Relaxed structures from a DFT study of Fe on Se's site in free-standing monolayer 2H-MoSe2

They can include metastable forms and reference structures, such as a clean host or a free molecule. Learned potentials proposed many of the starting structures, and made any amorphous part.

A slab (FeMo36Se71, charge +1, net moment 3 μB), relaxed in rev-vdW-DF2:
108
Lattice="19.8217 0 0 -9.9108 17.1661 0 0 0 19" pbc="T T F"
Se 0 1.907 7.739
Se 3.319 1.91 7.822
Se 16.502 1.91 7.823
Se -1.662 4.78 7.823
Se 1.662 4.78 7.822
Se -8.254 16.198 7.822
Se 8.253 16.198 7.823
Se 6.611 1.914 7.895
Se 9.911 1.912 7.91
Se 13.211 1.914 7.896
Se 4.96 4.771 7.892
Se 8.262 4.771 7.909
Se 11.561 4.771 7.91
Se 14.862 4.771 7.893
Se -3.312 7.629 7.896
Se 0 7.641 7.882
Se 3.311 7.629 7.895
Se 6.611 7.63 7.909
Se 9.911 7.629 7.914
Se 13.211 7.63 7.909
Se -4.96 10.488 7.909
Se -1.655 10.492 7.901
Se 1.655 10.492 7.901
Se 4.96 10.488 7.909
Se 8.26 10.487 7.909
Se 11.561 10.487 7.909
Se -6.611 13.344 7.895
Se -3.304 13.347 7.901
Se 3.304 13.348 7.901
Se 6.611 13.345 7.896
Se 9.911 13.346 7.892
Se 0 13.351 7.905
Se -4.945 16.206 7.882
Se -1.648 16.214 7.901
Se 1.649 16.215 7.901
Se 4.945 16.206 7.883
Mo 0 0.043 9.449
Mo -1.614 2.839 9.45
Mo 1.614 2.839 9.449
Mo 3.276 0.016 9.513
Mo 16.545 0.016 9.514
Mo 0 5.69 9.513
Mo 6.601 0.006 9.565
Mo 9.911 0.002 9.578
Mo 13.221 0.006 9.566
Mo 4.932 2.856 9.551
Mo 8.253 2.864 9.58
Mo 11.569 2.864 9.581
Mo 14.89 2.856 9.552
Mo -3.288 5.704 9.552
Mo 3.288 5.703 9.551
Mo 6.604 5.72 9.578
Mo 9.911 5.722 9.587
Mo 13.218 5.72 9.579
Mo -1.654 8.574 9.565
Mo 1.654 8.574 9.565
Mo 4.955 8.576 9.58
Mo 8.259 8.583 9.587
Mo 11.563 8.583 9.587
Mo 14.867 8.576 9.581
Mo -3.306 11.443 9.578
Mo 0 11.439 9.575
Mo 3.306 11.443 9.578
Mo 6.613 11.448 9.581
Mo 9.911 11.448 9.579
Mo 13.209 11.448 9.58
Mo -8.267 14.328 9.551
Mo -4.964 14.307 9.565
Mo -1.656 14.307 9.575
Mo 1.656 14.307 9.575
Mo 4.964 14.307 9.566
Mo 8.267 14.328 9.552
Fe 0 1.907 11.167
Se 3.218 1.901 11.19
Se 6.58 1.91 11.239
Se 13.241 1.91 11.24
Se 16.604 1.901 11.191
Se -1.603 4.697 11.191
Se 1.604 4.697 11.19
Se 4.937 4.757 11.233
Se 14.885 4.758 11.234
Se -3.292 7.605 11.239
Se 0 7.593 11.215
Se 3.292 7.605 11.239
Se -1.651 10.48 11.245
Se 1.652 10.48 11.245
Se -6.623 13.373 11.239
Se -3.313 13.357 11.245
Se 0 13.351 11.246
Se 3.313 13.357 11.246
Se 6.623 13.373 11.24
Se 9.911 13.373 11.233
Se -4.987 16.231 11.214
Se -1.661 16.217 11.245
Se 1.661 16.217 11.246
Se 4.987 16.231 11.215
Se -8.296 16.29 11.191
Se 8.296 16.29 11.191
Se 9.911 1.909 11.252
Se 8.253 4.767 11.257
Se 11.568 4.767 11.257
Se 6.603 7.625 11.257
Se 9.911 7.629 11.261
Se 13.219 7.625 11.257
Se -4.957 10.49 11.252
Se 4.957 10.489 11.252
Se 8.261 10.496 11.257
Se 11.561 10.496 11.257

A slab (FeMo36Se71, net moment 4 μB), relaxed in rev-vdW-DF2:
108
Lattice="19.8217 0 0 -9.9108 17.1661 0 0 0 19" pbc="T T F"
Se 0 1.925 7.752
Se 3.361 1.889 7.784
Se 16.46 1.889 7.783
Se -1.66 4.791 7.812
Se 1.658 4.788 7.815
Se -8.262 16.219 7.836
Se 8.263 16.221 7.837
Se 6.628 1.905 7.867
Se 9.911 1.907 7.883
Se 13.193 1.905 7.867
Se 4.963 4.775 7.87
Se 8.263 4.775 7.887
Se 11.557 4.775 7.887
Se 14.857 4.776 7.869
Se -3.312 7.631 7.885
Se 0 7.633 7.877
Se 3.311 7.629 7.886
Se 6.611 7.638 7.897
Se 9.91 7.64 7.901
Se 13.209 7.639 7.896
Se -4.962 10.493 7.901
Se -1.655 10.486 7.892
Se 1.655 10.485 7.893
Se 4.962 10.492 7.902
Se 8.263 10.501 7.904
Se 11.559 10.501 7.904
Se -3.302 13.341 7.888
Se 0.001 13.34 7.89
Se 3.302 13.341 7.888
Se -6.616 13.356 7.891
Se 6.616 13.357 7.891
Se 9.911 13.366 7.894
Se -4.935 16.196 7.862
Se -1.644 16.203 7.878
Se 1.645 16.203 7.878
Se 4.937 16.196 7.862
Mo 1.694 2.818 9.416
Mo 18.126 2.824 9.414
Mo 3.308 0.016 9.5
Mo 6.613 -0.001 9.541
Mo 13.209 0 9.541
Mo 16.515 0.017 9.501
Mo 0.003 0.085 9.479
Mo 4.956 2.849 9.52
Mo 14.866 2.85 9.519
Mo -3.295 5.704 9.533
Mo -0.001 5.692 9.51
Mo 3.293 5.702 9.534
Mo 8.26 2.861 9.554
Mo 11.561 2.861 9.554
Mo 6.607 5.722 9.558
Mo 9.91 5.726 9.566
Mo 13.213 5.722 9.557
Mo -4.955 8.579 9.569
Mo -1.653 8.571 9.557
Mo 1.653 8.571 9.557
Mo 4.955 8.579 9.57
Mo 8.259 8.591 9.575
Mo 11.562 8.591 9.575
Mo -3.303 11.44 9.568
Mo 0 11.434 9.565
Mo 3.304 11.44 9.568
Mo -6.612 11.456 9.573
Mo 6.612 11.456 9.574
Mo 9.911 11.462 9.575
Mo -8.265 14.342 9.552
Mo -4.954 14.306 9.553
Mo -1.651 14.301 9.558
Mo 1.652 14.301 9.559
Mo 4.955 14.306 9.554
Mo 8.265 14.342 9.552
Mo 0 17.163 9.554
Fe -0.005 2.046 11.126
Se 3.264 1.895 11.178
Se 6.594 1.906 11.213
Se 9.911 1.905 11.227
Se 13.228 1.906 11.213
Se 16.559 1.899 11.177
Se -1.618 4.673 11.172
Se 1.615 4.67 11.173
Se 4.944 4.749 11.207
Se 14.877 4.75 11.206
Se 8.255 4.764 11.232
Se 11.566 4.765 11.232
Se -3.295 7.599 11.226
Se -0.001 7.587 11.209
Se 3.294 7.598 11.227
Se 6.604 7.623 11.24
Se 9.911 7.631 11.244
Se 13.217 7.624 11.24
Se -4.956 10.491 11.241
Se -1.651 10.475 11.236
Se 1.651 10.475 11.236
Se 4.956 10.491 11.241
Se 8.26 10.503 11.248
Se 11.562 10.503 11.247
Se 0 13.348 11.232
Se -6.617 13.382 11.231
Se -3.306 13.354 11.233
Se 3.307 13.354 11.233
Se 6.617 13.383 11.232
Se 9.911 13.391 11.233
Se -4.968 16.227 11.2
Se -1.655 16.214 11.225
Se 1.656 16.214 11.225
Se 4.969 16.228 11.2
Se -8.28 16.313 11.189
Se 8.282 16.314 11.188

A slab (FeMo36Se71, charge -1, net moment 5 μB), relaxed in rev-vdW-DF2:
108
Lattice="19.8217 0 0 -9.9108 17.1661 0 0 0 19" pbc="T T F"
Se 0 1.907 7.769
Se 3.339 1.889 7.798
Se 16.484 1.889 7.799
Se -1.653 4.807 7.799
Se 1.653 4.808 7.798
Se -8.225 16.191 7.798
Se 8.226 16.192 7.799
Se 6.617 1.906 7.868
Se 9.911 1.907 7.884
Se 13.206 1.906 7.869
Se 4.957 4.769 7.866
Se 8.261 4.768 7.885
Se 11.562 4.768 7.885
Se 14.866 4.769 7.866
Se -3.307 7.638 7.869
Se 3.308 7.638 7.868
Se 6.608 7.63 7.885
Se 9.911 7.629 7.891
Se 13.215 7.63 7.885
Se 0 7.655 7.853
Se -4.955 10.49 7.884
Se -1.652 10.499 7.875
Se 1.653 10.499 7.875
Se 4.956 10.49 7.884
Se 8.259 10.49 7.885
Se 11.564 10.489 7.885
Se -6.601 13.344 7.868
Se -3.296 13.346 7.875
Se 3.297 13.346 7.875
Se 6.602 13.344 7.868
Se 0 13.351 7.879
Se 9.911 13.35 7.866
Se -4.932 16.199 7.853
Se -1.644 16.209 7.875
Se 1.645 16.209 7.875
Se 4.933 16.199 7.853
Mo 1.667 2.87 9.42
Mo 18.155 2.869 9.421
Mo 9.912 17.149 9.42
Mo 4.944 2.848 9.52
Mo 14.878 2.848 9.521
Mo -3.286 5.718 9.521
Mo 0 5.726 9.495
Mo 3.287 5.718 9.52
Mo 6.602 5.719 9.55
Mo 13.221 5.719 9.55
Mo -1.65 8.588 9.539
Mo 1.651 8.588 9.538
Mo 0 11.445 9.55
Mo 9.911 11.451 9.55
Mo -8.254 14.322 9.521
Mo -4.95 14.303 9.538
Mo 1.651 14.304 9.55
Mo 4.951 14.303 9.539
Mo 8.254 14.322 9.52
Mo -6.603 17.164 9.495
Mo -3.299 17.163 9.538
Mo 3.3 17.162 9.539
Mo 6.604 17.164 9.495
Mo 8.256 2.858 9.554
Mo 11.567 2.858 9.554
Mo 9.911 5.72 9.56
Mo -4.951 8.581 9.554
Mo 4.952 8.582 9.553
Mo 8.257 8.584 9.56
Mo 11.565 8.584 9.56
Mo -6.606 11.448 9.554
Mo -3.301 11.445 9.552
Mo 3.301 11.445 9.552
Mo 6.607 11.449 9.554
Mo -1.65 14.304 9.55
Mo 0 17.163 9.552
Fe 0.001 1.907 11.09
Se 3.23 1.898 11.167
Se 6.584 1.903 11.211
Se 9.911 1.905 11.224
Se 13.239 1.903 11.211
Se 16.592 1.898 11.167
Se -1.606 4.709 11.167
Se 1.607 4.709 11.167
Se 4.929 4.753 11.197
Se 8.251 4.764 11.226
Se 11.572 4.764 11.226
Se 14.893 4.753 11.198
Se -3.288 7.611 11.211
Se 0 7.612 11.193
Se 3.289 7.611 11.211
Se 6.6 7.624 11.226
Se 9.911 7.629 11.231
Se 13.223 7.624 11.226
Se -4.953 10.491 11.224
Se -1.65 10.486 11.221
Se 1.651 10.486 11.221
Se 4.954 10.492 11.224
Se 8.26 10.5 11.226
Se 11.562 10.5 11.226
Se -6.615 13.374 11.211
Se -3.307 13.355 11.221
Se 0 13.351 11.222
Se 3.307 13.355 11.221
Se 6.616 13.374 11.211
Se 9.911 13.382 11.197
Se -4.97 16.221 11.193
Se -1.656 16.213 11.221
Se 1.657 16.213 11.221
Se 4.971 16.221 11.193
Se -8.287 16.281 11.167
Se 8.288 16.281 11.167

A slab (FeMo36Se71, charge -2, net moment 4 μB), relaxed in rev-vdW-DF2:
108
Lattice="19.8217 0 0 -9.9108 17.1661 0 0 0 19" pbc="T T F"
Se -0.005 1.913 7.76
Se 3.349 1.882 7.789
Se 16.478 1.891 7.79
Se -1.66 4.813 7.792
Se 1.649 4.801 7.806
Se -8.225 16.199 7.803
Se -4.915 16.189 7.834
Se 4.929 16.197 7.849
Se 8.226 16.196 7.804
Se 6.617 1.904 7.872
Se 9.91 1.906 7.888
Se 13.202 1.905 7.869
Se 4.953 4.769 7.87
Se 8.257 4.768 7.895
Se 11.558 4.769 7.892
Se 14.861 4.772 7.864
Se -3.309 7.644 7.87
Se 3.304 7.637 7.875
Se 6.605 7.632 7.897
Se 9.908 7.633 7.902
Se 13.212 7.634 7.892
Se 0 7.657 7.851
Se -4.957 10.495 7.891
Se -1.651 10.499 7.879
Se 1.653 10.498 7.883
Se 4.956 10.49 7.893
Se 8.257 10.494 7.898
Se 11.562 10.494 7.897
Se -6.603 13.349 7.875
Se -3.292 13.345 7.878
Se 0.003 13.349 7.884
Se 3.297 13.345 7.882
Se 6.601 13.347 7.877
Se 9.91 13.356 7.874
Se -1.64 16.205 7.876
Se 1.645 16.206 7.878
Mo 0 0.006 9.422
Mo 1.671 2.843 9.415
Mo 18.142 2.878 9.406
Mo 4.943 2.844 9.52
Mo 14.875 2.849 9.517
Mo -3.292 5.724 9.518
Mo -0.011 5.734 9.496
Mo 3.283 5.717 9.522
Mo -1.649 8.59 9.542
Mo 1.646 8.587 9.544
Mo -8.253 14.329 9.524
Mo -4.942 14.308 9.539
Mo 4.947 14.307 9.544
Mo 8.252 14.326 9.525
Mo -6.564 17.149 9.492
Mo -3.298 17.153 9.538
Mo 3.299 17.159 9.54
Mo 6.591 17.162 9.495
Mo 8.256 2.854 9.559
Mo 11.565 2.857 9.557
Mo 6.597 5.717 9.557
Mo 9.908 5.721 9.568
Mo 13.219 5.72 9.552
Mo -4.952 8.585 9.559
Mo 4.947 8.583 9.564
Mo 8.255 8.586 9.572
Mo 11.563 8.587 9.57
Mo -3.298 11.446 9.557
Mo 0 11.445 9.556
Mo 3.303 11.444 9.561
Mo -6.605 11.454 9.562
Mo 6.603 11.451 9.564
Mo 9.91 11.457 9.56
Mo -1.647 14.303 9.554
Mo 1.65 14.304 9.555
Mo 0.002 17.16 9.556
Fe 0.009 1.927 11.077
Se 3.225 1.881 11.161
Se 6.581 1.896 11.21
Se 9.912 1.902 11.228
Se 13.24 1.902 11.211
Se 16.597 1.902 11.161
Se -1.613 4.702 11.162
Se 1.591 4.685 11.154
Se 4.92 4.746 11.2
Se 8.246 4.761 11.232
Se 11.572 4.763 11.229
Se 14.894 4.752 11.195
Se -3.287 7.612 11.213
Se -0.003 7.611 11.199
Se 3.282 7.606 11.217
Se 6.595 7.623 11.235
Se 9.91 7.63 11.24
Se 13.224 7.624 11.231
Se -4.952 10.494 11.23
Se -1.65 10.484 11.226
Se 1.649 10.484 11.227
Se 4.952 10.492 11.235
Se 8.258 10.505 11.236
Se 11.563 10.506 11.234
Se -6.613 13.385 11.213
Se -3.304 13.355 11.224
Se 0.001 13.351 11.228
Se 3.307 13.356 11.227
Se 6.614 13.382 11.217
Se 9.913 13.397 11.204
Se -4.956 16.214 11.204
Se -1.655 16.212 11.223
Se 1.658 16.213 11.225
Se 4.968 16.223 11.199
Se -8.282 16.309 11.156
Se 8.293 16.303 11.161
